Relaxed structures from a DFT study of these cases:
- Sn on In's site with added H near the interface of amorphous Al2O3 on bixbyite In2O3(001)
- Sn on In's site near the interface of amorphous Al2O3 on bixbyite In2O3(001)

They can include metastable forms and reference structures, such as a clean host or a free molecule. Learned potentials proposed many of the starting structures, and made any amorphous part.

A periodic cell (Al44HIn47O138Sn, charge +2), relaxed in r2SCAN:
231
Lattice="10.1571 0 0 0 10.1571 0 0 0 26.5713" pbc="T T T"
O 6.504 4.049 0.112
O 1.978 4.536 0.287
O 3.889 9.488 0.338
In 2.688 7.787 0.947
In 7.886 2.709 1.107
In 0.089 4.976 1.079
In 7.612 7.767 1.137
In 0.223 9.847 1.061
In 5.303 0.582 1.239
In 2.716 2.792 1.236
In 5.357 5.442 1.25
O 9.32 1.251 2.089
O 1.205 6.448 2.14
O 6.317 9.105 2.136
O 4.216 4.04 2.23
O 4.014 6.8 2.329
O 1.726 9.176 2.41
O 3.674 1.34 2.544
O 8.75 4.14 2.48
O 6.803 6.345 2.523
O 9.082 8.667 2.469
O 6.517 1.749 2.62
O 1.382 3.635 2.685
In 7.831 0.125 3.315
In 2.665 5.249 3.3
In 0.485 7.764 3.643
In 9.985 2.672 3.67
In 5.526 7.759 3.657
In 4.926 2.675 3.754
In 2.674 0.15 3.98
In 7.796 5.22 4.051
O 1.351 1.692 4.828
O 6.449 3.671 4.837
O 9.116 6.802 4.812
O 4.013 8.715 4.762
O 8.749 1.259 4.871
O 3.661 4.136 4.907
O 1.739 6.346 4.882
O 6.801 9.186 4.864
O 6.325 6.431 5.239
O 1.26 9.098 5.212
O 4.109 1.326 5.28
O 9.208 4.021 5.263
In 0.156 0.48 6.204
In 2.689 2.694 6.201
In 7.782 2.679 6.216
In 5.225 4.888 6.224
In 0.166 5.572 6.204
In 2.681 7.763 6.202
In 7.76 7.765 6.198
In 5.235 9.948 6.197
O 6.347 1.334 7.188
O 1.267 4.032 7.205
O 4.114 6.425 7.21
O 9.191 9.104 7.187
O 1.72 1.265 7.577
O 6.798 4.102 7.577
O 8.733 6.345 7.578
O 3.658 9.18 7.551
O 9.11 1.711 7.652
O 4.024 3.645 7.671
O 1.346 6.8 7.652
O 6.426 8.714 7.65
In 7.764 0.138 8.39
In 2.69 5.224 8.403
In 0.502 2.679 8.733
In 5.569 2.675 8.744
In 4.878 7.768 8.749
In 9.953 7.766 8.741
In 2.682 0.141 9.077
In 7.77 5.221 9.09
O 6.788 1.24 9.945
O 4.022 1.706 9.919
O 9.128 3.639 9.899
O 6.415 6.798 9.944
O 1.33 8.731 9.887
O 1.728 4.103 9.971
O 3.638 6.348 9.967
O 8.726 9.189 9.961
O 6.375 4.035 10.329
O 4.095 9.124 10.324
O 1.246 1.335 10.351
O 9.183 6.41 10.367
In 7.779 2.658 11.239
In 5.199 0.504 11.294
In 2.669 2.647 11.302
In 0.175 4.858 11.254
In 5.226 5.557 11.268
In 2.686 7.795 11.269
In 7.76 7.766 11.292
In 0.134 9.958 11.288
O 4.113 4.005 12.165
O 6.301 9.088 12.232
O 1.238 6.398 12.33
O 9.183 1.35 12.36
O 6.427 1.787 12.644
O 1.351 3.627 12.74
O 8.748 4.118 12.664
O 4.051 6.848 12.671
O 9.105 8.725 12.686
O 1.69 9.15 12.665
O 3.604 1.273 12.822
O 6.795 6.255 12.837
In 7.692 0.119 13.414
In 2.729 5.252 13.371
In 4.864 2.715 13.799
In 0.444 7.7 13.802
In 10.035 2.66 13.884
In 5.468 7.831 13.865
Sn 7.966 5.219 14.135
In 2.547 0.055 14.274
O 3.871 4.287 14.808
O 8.814 6.893 14.859
O 6.982 8.944 14.882
O 6.741 3.71 15.016
O 4.176 9.084 14.982
O 1.052 1.387 15.081
O 8.669 1.148 15.177
O 5.773 1.34 15.215
O 2.072 6.291 15.205
O 9.339 4.187 15.284
O 1.065 8.886 15.439
O 5.755 6.236 15.546
Al 7.26 2.043 15.751
Al 8.045 8.121 15.955
Al 4.769 0.183 16.093
Al 10.143 0.177 16.108
O 3.313 1.161 16.256
Al 5.948 4.649 16.334
Al 3.034 4.911 16.27
H 6.069 6.862 16.255
O 1.572 3.855 16.356
Al 0.05 4.774 16.721
Al 1.655 7.292 16.672
Al 1.901 2.09 16.75
O 9.13 9.079 16.943
O 4.561 3.991 17.13
O 0.074 6.506 17.156
O 7.029 7.561 17.285
O 7.431 4.866 17.363
O 0.61 1.083 17.537
O 7.261 2.102 17.502
O 5.597 9.889 17.549
O 2.829 6.107 17.604
O 1.456 8.496 18.015
O 9.736 3.935 18.283
Al 7.983 3.441 18.442
Al 7.6 6.303 18.404
Al 9.874 8.166 18.406
O 2.39 2.79 18.46
Al 4.112 3.171 18.61
Al 5.831 8.305 18.6
Al 6.492 0.826 18.698
O 4.119 8.001 18.934
Al 0.756 0.741 19.296
O 4.978 1.785 19.354
Al 1.058 3.622 19.363
Al 3.288 6.201 19.401
O 6.2 6.611 19.357
O 8.894 6.976 19.433
Al 2.597 8.737 19.352
O 6.829 9.417 19.574
O 9.741 9.564 19.614
O 6.905 3.952 19.701
O 4.25 4.564 19.663
O 2.451 0.289 19.754
O 7.699 1.493 19.959
O 0.282 2.228 20.176
O 1.827 4.951 20.188
O 2.094 7.358 20.301
Al 5.938 5.363 20.602
Al 8.23 9.868 20.662
Al 3.953 1.015 20.789
Al 6.515 2.6 20.915
O 4.304 6.295 21.193
Al 8.578 6.817 21.271
Al 3.736 4.247 21.447
O 3.124 2.495 21.502
Al 9.312 2.308 21.617
Al 1.662 6.192 21.647
O 5.574 1.246 21.719
O 7.312 5.715 21.715
O 5.476 3.969 21.784
O 7.901 8.406 21.789
O 3.752 9.52 21.76
O 9.169 0.573 22.007
O 10.056 6.142 22.008
O 7.791 2.991 22.077
Al 4.006 7.74 22.2
O 0.184 3.427 22.526
O 2.505 4.702 22.644
Al 1.861 2.883 22.83
O 1.499 0.997 22.923
O 2.414 7.375 22.859
Al 6.956 4.258 23.093
Al 2.94 0.016 23.197
Al 6.956 8.319 23.35
Al 0.014 0.097 23.396
Al 9.971 4.987 23.421
Al 5.75 1.205 23.476
O 5.233 7.768 23.487
O 0.122 8.593 23.944
O 6.922 10.047 23.974
O 4.12 0.949 24.102
O 6.183 2.757 24.147
O 8.443 4.69 24.167
O 6.137 5.422 24.156
O 7.967 7.393 24.43
Al 1.771 7.729 24.544
O 1.699 3.176 24.605
O 0.884 5.892 24.562
O 2.508 9.377 24.652
O 9.51 1.085 24.769
Al 4.848 6.383 24.893
Al 2.352 4.902 25.185
O 4.131 4.607 25.303
Al 7.499 5.814 25.267
Al 7.946 0.379 25.374
O 3.15 6.829 25.448
Al 9.461 7.798 25.394
Al 0.494 2.276 25.572
Al 5.29 3.286 25.573
Al 3.247 0.495 25.747
O 6.039 6.753 26.288
O 0.895 8.093 26.318
O 8.627 9.173 26.307
O 4.24 2.024 26.426
O 1.611 1.189 26.525
O 6.953 1.199 26.507
O 8.807 6.36 26.54
O 9.609 3.247 26.552

A periodic cell (Al44HIn47O138Sn, charge +2), relaxed in r2SCAN:
231
Lattice="10.1571 0 0 0 10.1571 0 0 0 26.5713" pbc="T T T"
O 9.589 3.223 -0.002
O 8.795 6.329 0.01
O 6.518 4.054 0.091
O 1.951 4.514 0.274
O 3.871 9.472 0.335
In 2.674 7.768 0.953
In 7.871 2.689 1.116
In 0.081 4.955 1.099
In 0.209 9.831 1.066
In 5.284 0.568 1.242
In 2.705 2.787 1.23
In 7.6 7.754 1.154
In 5.348 5.428 1.269
O 9.31 1.238 2.093
O 1.202 6.439 2.142
O 6.305 9.098 2.138
O 4.206 4.025 2.228
O 4.003 6.789 2.339
O 1.718 9.168 2.408
O 3.66 1.335 2.54
O 8.734 4.124 2.491
O 6.792 6.334 2.535
O 9.073 8.658 2.473
O 6.503 1.74 2.616
O 1.372 3.631 2.684
In 7.824 0.12 3.322
In 2.657 5.243 3.312
In 0.481 7.76 3.649
In 9.976 2.667 3.677
In 5.517 7.754 3.668
In 4.918 2.671 3.76
In 2.665 0.15 3.983
In 7.793 5.218 4.063
O 1.349 1.699 4.835
O 6.442 3.671 4.838
O 9.112 6.802 4.81
O 4.006 8.72 4.761
O 8.744 1.261 4.874
O 3.658 4.136 4.91
O 1.733 6.347 4.887
O 6.795 9.185 4.859
O 6.322 6.432 5.247
O 1.255 9.104 5.211
O 4.1 1.33 5.278
O 9.211 4.023 5.269
In 0.159 0.49 6.212
In 2.687 2.7 6.214
In 7.782 2.687 6.223
In 5.224 4.89 6.234
In 0.165 5.577 6.215
In 2.677 7.77 6.205
In 7.761 7.77 6.202
In 5.234 9.958 6.195
O 6.342 1.35 7.182
O 1.268 4.042 7.224
O 4.105 6.428 7.206
O 9.194 9.113 7.179
O 3.653 9.194 7.547
O 1.721 1.277 7.588
O 6.803 4.111 7.581
O 8.742 6.354 7.569
O 6.424 8.737 7.632
O 9.117 1.728 7.655
O 4.025 3.652 7.681
O 1.353 6.809 7.656
In 7.765 0.153 8.378
In 2.689 5.232 8.422
In 4.875 7.777 8.729
In 9.968 7.782 8.741
In 0.505 2.693 8.754
In 5.574 2.686 8.757
In 2.691 0.159 9.087
In 7.783 5.232 9.089
O 6.803 1.256 9.934
O 4.026 1.725 9.946
O 9.139 3.658 9.925
O 6.421 6.809 9.858
O 1.341 8.755 9.894
O 8.74 9.216 9.939
O 1.732 4.119 10.008
O 3.641 6.36 9.976
O 6.381 4.038 10.337
O 9.212 6.428 10.345
O 4.107 9.133 10.314
O 1.256 1.36 10.362
In 5.248 5.585 11.25
In 7.755 7.794 11.237
In 5.223 0.497 11.282
In 2.666 2.663 11.341
In 7.799 2.67 11.255
In 0.178 4.888 11.291
In 2.698 7.817 11.281
In 0.137 9.99 11.292
O 4.125 4.025 12.212
O 6.304 9.095 12.243
O 1.261 6.427 12.341
O 9.199 1.383 12.382
O 6.447 1.757 12.615
O 6.877 6.306 12.597
O 9.105 8.76 12.648
O 8.771 4.151 12.724
O 4.078 6.87 12.677
O 1.698 9.176 12.673
O 3.604 1.288 12.845
O 1.38 3.661 12.821
In 7.707 0.098 13.433
In 2.768 5.295 13.389
In 4.921 2.696 13.756
In 0.417 7.74 13.782
In 10.005 2.701 13.939
In 5.521 7.809 13.897
Sn 7.883 5.347 14.087
In 2.567 0.049 14.297
O 8.887 6.936 14.828
O 6.738 3.609 14.89
O 4.117 4.499 14.865
O 6.983 8.956 14.928
O 4.168 9.03 15.026
O 1.041 1.373 15.096
O 8.668 1.148 15.178
O 5.749 1.29 15.191
O 6.296 6.183 15.189
O 2.106 6.256 15.226
O 9.248 4.261 15.396
O 1.099 8.866 15.452
Al 7.229 2.035 15.708
Al 5.725 4.693 15.938
Al 7.921 7.979 16.012
Al 4.787 0.138 16.112
Al 10.106 0.124 16.115
O 3.325 1.132 16.275
O 1.628 3.832 16.295
Al 3.043 4.947 16.294
H 8.065 4.717 16.484
Al 1.677 7.339 16.643
Al 1.898 2.05 16.738
Al 0.144 4.774 16.736
O 9.102 8.992 16.92
O 4.587 4.063 17.121
O 7.394 4.795 17.202
O 0.139 6.494 17.177
O 7.241 2.134 17.441
O 0.598 1.05 17.536
O 7.04 7.478 17.462
O 2.858 6.15 17.609
O 5.624 9.93 17.604
O 1.444 8.502 18.02
O 9.767 3.914 18.27
O 2.403 2.798 18.438
Al 9.848 8.042 18.362
Al 4.117 3.237 18.576
Al 8.001 3.357 18.552
Al 7.451 6.13 18.599
Al 6.521 0.944 18.665
Al 5.918 8.375 18.659
O 4.153 8.047 18.947
Al 0.751 0.68 19.275
Al 2.591 8.723 19.343
O 5.008 1.896 19.397
Al 1.064 3.579 19.375
Al 3.399 6.282 19.369
O 8.894 6.894 19.472
O 7.135 4.533 19.552
O 4.277 4.641 19.611
O 6.229 6.862 19.648
O 9.767 9.482 19.622
O 6.923 9.622 19.631
O 2.461 0.28 19.747
O 7.657 1.974 19.787
O 0.276 2.17 20.155
O 1.869 4.84 20.28
O 2.111 7.306 20.27
Al 5.933 5.479 20.72
Al 8.338 9.623 20.723
Al 3.922 1.01 20.785
Al 6.409 2.585 20.979
O 4.263 6.278 21.252
Al 8.581 6.698 21.282
Al 3.648 4.268 21.371
O 3.101 2.484 21.493
Al 9.259 2.306 21.555
Al 1.663 6.161 21.645
O 5.559 1.197 21.726
O 5.444 3.961 21.683
O 7.934 8.292 21.835
O 3.725 9.507 21.773
O 7.283 5.709 21.892
O 9.092 0.559 21.959
O 10.063 6.077 22.019
O 7.746 3 22.059
Al 3.973 7.736 22.237
O 0.147 3.392 22.493
O 2.504 4.681 22.694
Al 1.831 2.87 22.818
O 1.45 0.975 22.9
O 2.367 7.375 22.854
Al 6.976 4.24 23.139
Al 2.892 0.005 23.196
Al 10.117 0.092 23.384
Al 9.969 4.94 23.445
Al 6.95 8.232 23.383
Al 5.724 1.148 23.492
O 5.219 7.717 23.505
O 0.073 8.592 23.945
O 6.904 9.986 23.977
O 4.084 0.931 24.097
O 6.156 2.72 24.126
O 8.448 4.632 24.215
O 6.119 5.354 24.216
O 7.948 7.323 24.476
Al 1.74 7.715 24.55
O 1.634 3.167 24.59
O 0.852 5.89 24.576
O 2.478 9.361 24.652
O 9.466 1.078 24.753
Al 4.83 6.345 24.918
Al 2.328 4.887 25.171
O 4.102 4.58 25.322
Al 7.483 5.739 25.338
Al 7.922 0.344 25.38
O 3.129 6.81 25.439
Al 9.442 7.76 25.408
Al 0.459 2.256 25.574
Al 5.283 3.278 25.563
Al 3.223 0.478 25.749
O 6.013 6.735 26.311
O 0.877 8.075 26.315
O 8.611 9.148 26.312
O 4.23 2.01 26.42
O 1.589 1.174 26.514
O 6.93 1.186 26.498

A periodic cell (Al44HIn47O138Sn, charge +2), relaxed in HSE06:
231
Lattice="10.1571 0 0 0 10.1571 0 0 0 26.5713" pbc="T T T"
O 6.458 4.023 0.16
O 1.956 4.51 0.285
O 3.877 9.504 0.356
In 2.687 7.8 0.964
In 7.875 2.709 1.121
In 0.088 4.969 1.098
In 0.219 9.858 1.084
In 5.299 0.586 1.249
In 7.622 7.776 1.159
In 2.718 2.798 1.256
In 5.364 5.45 1.277
O 9.315 1.259 2.104
O 1.202 6.447 2.146
O 6.32 9.109 2.139
O 4.204 4.056 2.245
O 4.014 6.806 2.335
O 1.72 9.183 2.419
O 8.746 4.144 2.488
O 6.805 6.358 2.533
O 9.083 8.682 2.483
O 3.674 1.351 2.556
O 6.506 1.744 2.63
O 1.38 3.642 2.697
In 7.828 0.138 3.326
In 2.661 5.255 3.312
In 0.487 7.769 3.649
In 9.986 2.68 3.68
In 5.529 7.773 3.666
In 4.924 2.687 3.762
In 2.675 0.161 3.99
In 7.8 5.23 4.06
O 1.355 1.701 4.837
O 6.449 3.685 4.835
O 9.119 6.81 4.812
O 4.017 8.731 4.761
O 8.755 1.274 4.875
O 3.664 4.143 4.915
O 1.738 6.359 4.882
O 6.801 9.196 4.862
O 6.33 6.442 5.239
O 1.264 9.111 5.211
O 4.109 1.339 5.282
O 9.211 4.035 5.263
In 0.163 0.495 6.208
In 2.693 2.706 6.21
In 7.787 2.695 6.216
In 5.228 4.901 6.225
In 0.17 5.584 6.205
In 2.684 7.776 6.199
In 7.765 7.779 6.197
In 5.239 9.965 6.194
O 6.353 1.352 7.181
O 1.272 4.047 7.21
O 4.109 6.435 7.199
O 9.194 9.121 7.18
O 3.66 9.194 7.543
O 1.721 1.282 7.584
O 9.12 1.729 7.649
O 6.805 4.115 7.566
O 8.744 6.362 7.564
O 1.352 6.812 7.642
O 6.427 8.742 7.632
O 4.03 3.662 7.673
In 7.768 0.159 8.378
In 2.69 5.237 8.404
In 0.506 2.699 8.741
In 5.576 2.689 8.738
In 4.88 7.782 8.724
In 9.966 7.78 8.729
In 2.689 0.156 9.075
In 7.785 5.234 9.073
O 6.798 1.265 9.932
O 4.03 1.716 9.919
O 9.134 3.658 9.909
O 6.42 6.805 9.868
O 1.338 8.748 9.886
O 8.738 9.209 9.935
O 1.723 4.125 9.979
O 3.644 6.366 9.952
O 1.26 1.357 10.349
O 6.381 4.049 10.301
O 9.209 6.428 10.337
O 4.097 9.136 10.306
In 7.772 2.691 11.239
In 5.245 5.574 11.232
In 7.753 7.781 11.238
In 5.211 0.509 11.276
In 2.684 2.671 11.302
In 0.166 4.88 11.274
In 2.705 7.804 11.258
In 0.132 9.989 11.258
O 4.134 4.018 12.157
O 6.307 9.102 12.203
O 9.176 1.368 12.353
O 1.261 6.409 12.355
O 6.431 1.787 12.621
O 4.075 6.842 12.647
O 9.101 8.759 12.645
O 1.698 9.176 12.644
O 1.353 3.64 12.742
O 8.717 4.153 12.681
O 6.883 6.308 12.652
O 3.62 1.289 12.824
In 7.679 0.125 13.388
In 2.773 5.249 13.372
In 0.43 7.768 13.722
In 4.906 2.7 13.807
In 10.028 2.654 13.857
In 5.519 7.756 13.856
Sn 7.852 5.255 14.135
In 2.591 0.039 14.25
O 3.936 4.274 14.806
O 6.965 8.947 14.833
O 8.889 6.908 14.886
O 6.768 3.579 15.039
O 4.183 9.016 14.956
O 1.04 1.313 15.052
O 8.668 1.081 15.193
O 5.779 1.261 15.198
O 9.312 4.136 15.239
O 6.271 6.096 15.213
O 2.244 6.254 15.23
O 1.085 8.795 15.449
Al 7.251 1.973 15.769
H 9.695 6.533 16.018
Al 7.886 8.064 15.952
Al 4.792 0.103 16.065
Al 10.129 0.116 16.071
O 3.327 1.08 16.224
O 1.632 3.742 16.283
Al 6.022 4.697 16.256
Al 3.065 4.878 16.263
Al 1.698 7.248 16.642
Al 1.93 1.994 16.726
Al 0.081 4.504 16.662
O 0.084 6.294 16.852
O 9.098 8.993 16.901
O 4.623 4.086 17.134
O 7.462 4.852 17.389
O 6.996 7.565 17.353
O 0.63 1.003 17.523
O 7.27 2.06 17.528
O 2.737 6.027 17.646
O 5.581 9.876 17.561
O 1.342 8.354 18.051
O 9.765 3.853 18.266
O 2.414 2.771 18.434
Al 7.966 3.432 18.44
Al 7.55 6.298 18.417
Al 9.755 8.323 18.466
Al 4.143 3.197 18.583
Al 5.809 8.289 18.596
Al 6.465 0.819 18.713
O 4.078 7.958 18.886
Al 0.761 0.761 19.302
Al 2.558 8.687 19.336
O 4.962 1.789 19.352
Al 1.093 3.599 19.369
Al 3.262 6.169 19.418
O 6.197 6.622 19.423
O 8.912 6.982 19.383
O 6.791 9.419 19.597
O 9.691 9.646 19.642
O 2.432 0.243 19.73
O 6.909 3.944 19.716
O 4.246 4.556 19.674
O 7.672 1.484 19.998
O 0.293 2.23 20.19
O 1.827 4.94 20.194
O 2.112 7.345 20.344
Al 5.933 5.361 20.634
Al 8.172 9.905 20.705
Al 3.945 1.013 20.792
Al 6.507 2.606 20.936
O 4.29 6.277 21.214
Al 8.575 6.819 21.265
Al 3.729 4.238 21.45
O 3.107 2.488 21.5
Al 9.302 2.31 21.632
O 5.557 1.254 21.73
O 7.324 5.709 21.723
Al 1.669 6.181 21.677
O 5.471 3.969 21.799
O 7.895 8.406 21.79
O 3.738 9.527 21.768
O 9.155 0.581 22.035
O 10.054 6.146 22.003
O 7.783 2.991 22.099
Al 3.99 7.737 22.205
O 0.173 3.434 22.527
O 2.494 4.69 22.641
Al 1.845 2.882 22.835
O 1.491 0.999 22.93
O 2.413 7.37 22.885
Al 6.957 4.258 23.118
Al 2.936 0.024 23.209
Al 0.01 0.106 23.419
Al 9.968 4.995 23.425
Al 6.944 8.329 23.356
Al 5.737 1.217 23.489
O 5.229 7.769 23.482
O 0.123 8.603 23.962
O 6.913 10.058 23.981
O 4.111 0.957 24.115
O 6.171 2.765 24.165
O 8.441 4.714 24.177
O 6.139 5.431 24.169
O 7.965 7.425 24.44
O 1.678 3.177 24.606
O 0.891 5.89 24.559
Al 1.773 7.734 24.568
O 2.505 9.386 24.663
O 9.504 1.092 24.787
Al 4.839 6.374 24.91
Al 2.338 4.894 25.193
O 4.117 4.609 25.287
Al 7.5 5.856 25.263
Al 7.938 0.384 25.386
Al 9.46 7.822 25.413
O 3.15 6.836 25.477
Al 0.486 2.287 25.593
Al 5.272 3.291 25.59
Al 3.235 0.505 25.762
O 6.038 6.741 26.299
O 0.896 8.103 26.331
O 8.628 9.188 26.327
O 4.223 2.029 26.438
O 1.598 1.199 26.544
O 6.947 1.198 26.522
O 8.803 6.381 26.545
O 9.591 3.252 26.568

A periodic cell (Al44HIn47O138Sn, charge +2), relaxed in HSE06:
231
Lattice="10.1571 0 0 0 10.1571 0 0 0 26.5713" pbc="T T T"
O 6.457 4.007 0.166
O 1.961 4.51 0.284
O 3.879 9.498 0.357
In 2.689 7.794 0.957
In 7.878 2.699 1.118
In 0.089 4.963 1.09
In 0.221 9.851 1.079
In 5.302 0.579 1.246
In 2.72 2.792 1.249
In 7.622 7.767 1.151
In 5.365 5.441 1.27
O 9.317 1.248 2.106
O 1.199 6.437 2.148
O 6.322 9.1 2.14
O 4.205 4.049 2.247
O 4.014 6.799 2.33
O 1.72 9.174 2.42
O 8.749 4.135 2.488
O 6.806 6.349 2.533
O 9.082 8.67 2.484
O 3.674 1.342 2.556
O 6.509 1.734 2.632
O 1.383 3.63 2.695
In 7.828 0.126 3.325
In 2.66 5.246 3.308
In 0.485 7.759 3.648
In 9.986 2.669 3.677
In 5.529 7.762 3.662
In 4.923 2.677 3.76
In 2.676 0.15 3.988
In 7.799 5.218 4.058
O 1.353 1.688 4.837
O 6.448 3.672 4.842
O 9.119 6.798 4.82
O 4.018 8.717 4.766
O 8.754 1.262 4.876
O 3.664 4.133 4.917
O 1.739 6.347 4.886
O 6.8 9.184 4.87
O 6.329 6.429 5.241
O 1.264 9.098 5.214
O 4.11 1.326 5.285
O 9.207 4.023 5.267
In 0.159 0.48 6.206
In 2.692 2.693 6.206
In 7.784 2.68 6.218
In 5.226 4.889 6.226
In 0.168 5.572 6.207
In 2.683 7.764 6.203
In 7.761 7.764 6.201
In 5.237 9.95 6.199
O 6.352 1.335 7.19
O 1.272 4.034 7.208
O 4.114 6.425 7.212
O 9.19 9.107 7.185
O 1.72 1.268 7.582
O 9.115 1.711 7.65
O 6.8 4.103 7.579
O 8.736 6.35 7.583
O 1.346 6.798 7.648
O 3.661 9.178 7.553
O 4.029 3.65 7.673
O 6.425 8.718 7.65
In 7.766 0.141 8.385
In 2.693 5.226 8.402
In 0.503 2.681 8.732
In 5.573 2.679 8.741
In 4.878 7.769 8.746
In 9.958 7.768 8.735
In 2.686 0.143 9.075
In 7.775 5.222 9.09
O 6.792 1.249 9.939
O 4.028 1.707 9.92
O 9.132 3.643 9.901
O 6.416 6.797 9.944
O 1.334 8.734 9.884
O 8.734 9.191 9.949
O 1.726 4.107 9.968
O 3.642 6.355 9.963
O 1.254 1.339 10.346
O 6.38 4.04 10.324
O 4.096 9.129 10.32
O 9.186 6.412 10.363
In 7.779 2.663 11.235
In 5.205 0.506 11.284
In 2.673 2.655 11.296
In 0.18 4.864 11.253
In 5.227 5.559 11.264
In 2.692 7.8 11.266
In 7.764 7.772 11.276
In 0.138 9.965 11.276
O 4.112 4.014 12.163
O 6.312 9.094 12.22
O 1.245 6.4 12.343
O 9.182 1.354 12.354
O 6.426 1.785 12.636
O 1.354 3.633 12.732
O 8.754 4.122 12.658
O 4.057 6.851 12.664
O 9.106 8.734 12.664
O 1.691 9.156 12.653
O 3.604 1.282 12.815
O 6.799 6.25 12.836
In 7.697 0.122 13.405
In 2.738 5.256 13.378
In 4.862 2.709 13.79
In 0.433 7.717 13.78
In 10.043 2.66 13.871
In 5.48 7.834 13.851
Sn 7.97 5.212 14.124
In 2.552 0.053 14.264
O 3.878 4.276 14.806
O 8.814 6.885 14.835
O 6.997 8.937 14.861
O 4.197 9.105 14.949
O 6.751 3.72 15.014
O 1.047 1.376 15.065
O 8.665 1.148 15.168
O 5.774 1.358 15.218
O 2.095 6.27 15.219
O 9.341 4.179 15.268
O 1.063 8.876 15.417
O 5.756 6.239 15.543
Al 7.266 2.049 15.753
Al 8.049 8.108 15.941
Al 4.774 0.19 16.082
Al 10.15 0.167 16.093
O 3.308 1.151 16.233
Al 5.939 4.65 16.323
Al 3.033 4.901 16.27
H 6.07 6.859 16.251
O 1.572 3.84 16.35
Al 1.904 2.079 16.742
Al 0.049 4.758 16.708
Al 1.647 7.257 16.679
O 9.136 9.068 16.924
O 4.559 3.99 17.131
O 0.063 6.486 17.136
O 7.029 7.564 17.277
O 7.419 4.87 17.363
O 0.621 1.066 17.525
O 7.266 2.102 17.506
O 5.592 9.895 17.545
O 2.819 6.087 17.614
O 1.448 8.472 18.012
O 9.731 3.929 18.273
Al 7.975 3.453 18.433
Al 7.598 6.309 18.397
Al 9.864 8.176 18.398
O 2.389 2.781 18.455
Al 4.109 3.171 18.612
Al 5.828 8.307 18.594
Al 6.485 0.829 18.702
O 4.117 7.995 18.925
Al 0.758 0.74 19.287
Al 2.594 8.726 19.345
O 4.971 1.783 19.358
Al 1.057 3.619 19.353
Al 3.283 6.193 19.404
O 6.201 6.612 19.354
O 8.892 6.981 19.425
O 6.827 9.417 19.565
O 9.735 9.57 19.601
O 6.908 3.946 19.704
O 4.251 4.56 19.664
O 2.446 0.275 19.752
O 7.688 1.484 19.975
O 0.276 2.227 20.163
O 1.826 4.949 20.176
O 2.104 7.355 20.307
Al 5.938 5.362 20.6
Al 8.228 9.871 20.656
Al 3.946 1.016 20.795
Al 6.51 2.601 20.921
O 4.301 6.291 21.19
Al 8.577 6.819 21.266
Al 3.734 4.245 21.442
O 3.118 2.495 21.502
Al 9.303 2.304 21.607
Al 1.668 6.187 21.646
O 5.561 1.254 21.727
O 7.313 5.717 21.709
O 5.476 3.974 21.785
O 7.899 8.408 21.784
O 3.748 9.524 21.769
O 9.178 0.57 22.003
O 10.058 6.146 22
O 7.786 2.987 22.085
Al 4.001 7.738 22.2
O 0.176 3.427 22.511
O 2.495 4.698 22.628
Al 1.849 2.885 22.824
O 1.502 1 22.934
O 2.417 7.37 22.864
Al 6.958 4.261 23.097
Al 2.944 0.021 23.207
Al 6.951 8.333 23.345
Al 0.015 0.104 23.402
Al 9.982 4.99 23.413
Al 5.744 1.217 23.482
O 5.236 7.764 23.48
O 0.131 8.603 23.957
O 6.918 10.057 23.977
O 4.12 0.952 24.116
O 6.178 2.764 24.16
O 8.449 4.716 24.159
O 6.145 5.426 24.166
O 7.97 7.429 24.433
Al 1.778 7.727 24.55
O 1.675 3.185 24.597
O 0.894 5.893 24.556
O 2.517 9.376 24.659
O 9.506 1.088 24.774
Al 4.847 6.371 24.904
Al 2.342 4.896 25.19
Al 7.512 5.857 25.246
O 4.122 4.605 25.288
Al 7.944 0.379 25.38
Al 9.469 7.82 25.405
O 3.154 6.829 25.466
Al 0.488 2.282 25.58
Al 5.276 3.284 25.584
Al 3.241 0.497 25.758
O 6.045 6.735 26.296
O 0.901 8.101 26.33
O 8.634 9.183 26.324
O 4.227 2.022 26.437
O 1.602 1.195 26.534
O 6.954 1.186 26.522
O 8.809 6.376 26.538
O 9.595 3.242 26.565
